Relaxed crystal structures

GdThRu6B4 (Pmmm), relaxed in r2SCAN:
{"group": "Pmmm", "cell": {"a": 3.05, "b": 5.511, "c": 9.518}, "sites": [["Gd", "1a", 0, 0, 0], ["Th", "1g", 0, 0.5, 0.5], ["Ru", "1d", 0.5, 0, 0.5], ["Ru", "1f", 0.5, 0.5, 0], ["Ru", "4v", 0.5, 0.2471, 0.2472], ["B", "2q", 0, 0, 0.3327], ["B", "2r", 0, 0.5, 0.1669]]}

Ru3OsB8 (Pmm2), relaxed in r2SCAN:
{"group": "Pmm2", "cell": {"a": 4.656, "b": 5.736, "c": 4.047}, "sites": [["Os", "1a", 0, 0, 0.152], ["Ru", "1b", 0, 0.5, 0.1514], ["Ru", "2h", 0.5, 0.2501, 0.8436], ["B", "2e", 0.1955, 0, 0.6363], ["B", "2f", 0.1951, 0.5, 0.6348], ["B", "4i", 0.3049, 0.2503, 0.3599]]}

WRu3B8 (Pmm2), relaxed in r2SCAN:
{"group": "Pmm2", "cell": {"a": 2.905, "b": 7.377, "c": 5.038}, "sites": [["W", "1a", 0, 0, 0], ["Ru", "1c", 0.5, 0, 0.4972], ["Ru", "1b", 0, 0.5, 0.3362], ["Ru", "1d", 0.5, 0.5, 0.8292], ["B", "2g", 0, 0.3011, -0.0023], ["B", "2h", 0.5, 0.3003, 0.5012], ["B", "2g", 0, 0.2028, 0.3312], ["B", "2h", 0.5, 0.204, 0.8337]]}

Ru2AlB2 (Cmmm), relaxed in r2SCAN:
{"group": "Cmmm", "cell": {"a": 2.932, "b": 12.742, "c": 2.812}, "sites": [["Al", "2a", 0, 0, 0], ["B", "4i", 0, 0.2098, 0], ["Ru", "4j", 0, 0.3581, 0.5]]}

VRu3B8 (Pmm2), relaxed in r2SCAN:
{"group": "Pmm2", "cell": {"a": 2.864, "b": 7.309, "c": 5.016}, "sites": [["V", "1a", 0, 0, 0], ["Ru", "1c", 0.5, 0, 0.4938], ["Ru", "1b", 0, 0.5, 0.3325], ["Ru", "1d", 0.5, 0.5, 0.8283], ["B", "2g", 0, 0.2921, -0.0046], ["B", "2h", 0.5, 0.299, 0.5016], ["B", "2g", 0, 0.1989, 0.3238], ["B", "2h", 0.5, 0.2006, 0.8336]]}

WRu2B5 (P-6m2), relaxed in r2SCAN:
{"group": "P-6m2", "cell": {"a": 2.907, "c": 10.29}, "sites": [["W", "1a", 0, 0, 0], ["Ru", "2h", "1/3", "2/3", 0.3633], ["B", "2h", "1/3", "2/3", 0.1517], ["B", "2g", 0, 0, 0.2192], ["B", "1b", 0, 0, 0.5]]}

WRuB2 (Amm2), relaxed in r2SCAN:
{"group": "Amm2", "cell": {"a": 2.975, "b": 3.273, "c": 8.247}, "sites": [["W", "2a", 0, 0, 0.146], ["Ru", "2b", 0.5, 0, 0.8651], ["B", "2a", 0, 0, 0.438], ["B", "2b", 0.5, 0, 0.5658]]}

RuB (Cmcm), relaxed in r2SCAN:
{"group": "Cmcm", "cell": {"a": 3.329, "b": 7.914, "c": 2.928}, "sites": [["Ru", "4c", 0, 0.1401, 0.25], ["B", "4c", 0, 0.4289, 0.25]]}

WRu4B7 (P-6m2), relaxed in r2SCAN:
{"group": "P-6m2", "cell": {"a": 2.889, "c": 15.976}, "sites": [["W", "1a", 0, 0, 0], ["Ru", "2h", "1/3", "2/3", 0.2348], ["Ru", "2h", "1/3", "2/3", 0.4116], ["B", "2h", "1/3", "2/3", 0.0985], ["B", "2g", 0, 0, 0.1415], ["B", "2g", 0, 0, 0.3233], ["B", "1b", 0, 0, 0.5]]}

WRu2B5 (P-6m2), relaxed in B3LYP:
{"group": "P-6m2", "cell": {"a": 2.923, "c": 10.335}, "sites": [["W", "1a", 0, 0, 0], ["Ru", "2h", "1/3", "2/3", 0.3631], ["B", "2h", "1/3", "2/3", 0.1519], ["B", "2g", 0, 0, 0.2186], ["B", "1b", 0, 0, 0.5]]}

TcRu2B5 (P-6m2), relaxed in B3LYP:
{"group": "P-6m2", "cell": {"a": 2.91, "c": 10.161}, "sites": [["Tc", "1a", 0, 0, 0], ["Ru", "2h", "1/3", "2/3", 0.3605], ["B", "2h", "1/3", "2/3", 0.1436], ["B", "2g", 0, 0, 0.2165], ["B", "1b", 0, 0, 0.5]]}

MoRu2B5 (P-6m2), relaxed in r2SCAN:
{"group": "P-6m2", "cell": {"a": 2.904, "c": 10.286}, "sites": [["Mo", "1a", 0, 0, 0], ["Ru", "2h", "1/3", "2/3", 0.363], ["B", "2h", "1/3", "2/3", 0.1511], ["B", "2g", 0, 0, 0.219], ["B", "1b", 0, 0, 0.5]]}

WRu2B5 (P-3m1), relaxed in r2SCAN:
{"group": "P-3m1", "cell": {"a": 2.91, "c": 20.553}, "sites": [["W", "2d", "1/3", "2/3", 0.0942], ["Ru", "2d", "1/3", "2/3", 0.7239], ["Ru", "2d", "1/3", "2/3", 0.5869], ["B", "2d", "1/3", "2/3", 0.9847], ["B", "2d", "1/3", "2/3", 0.8305], ["B", "2d", "1/3", "2/3", 0.203], ["B", "2d", "1/3", "2/3", 0.3435], ["B", "2d", "1/3", "2/3", 0.481]]}

WRu2B5 (P3m1), relaxed in r2SCAN:
{"group": "P3m1", "cell": {"a": 2.909, "c": 10.305}, "sites": [["Ru", "1a", 0, 0, 0], ["W", "1b", "1/3", "2/3", 0.3618], ["Ru", "1b", "1/3", "2/3", 0.6503], ["B", "1b", "1/3", "2/3", 0.1487], ["B", "1a", 0, 0, 0.2147], ["B", "1a", 0, 0, 0.5184], ["B", "1a", 0, 0, 0.7881], ["B", "1b", "1/3", "2/3", 0.8629]]}
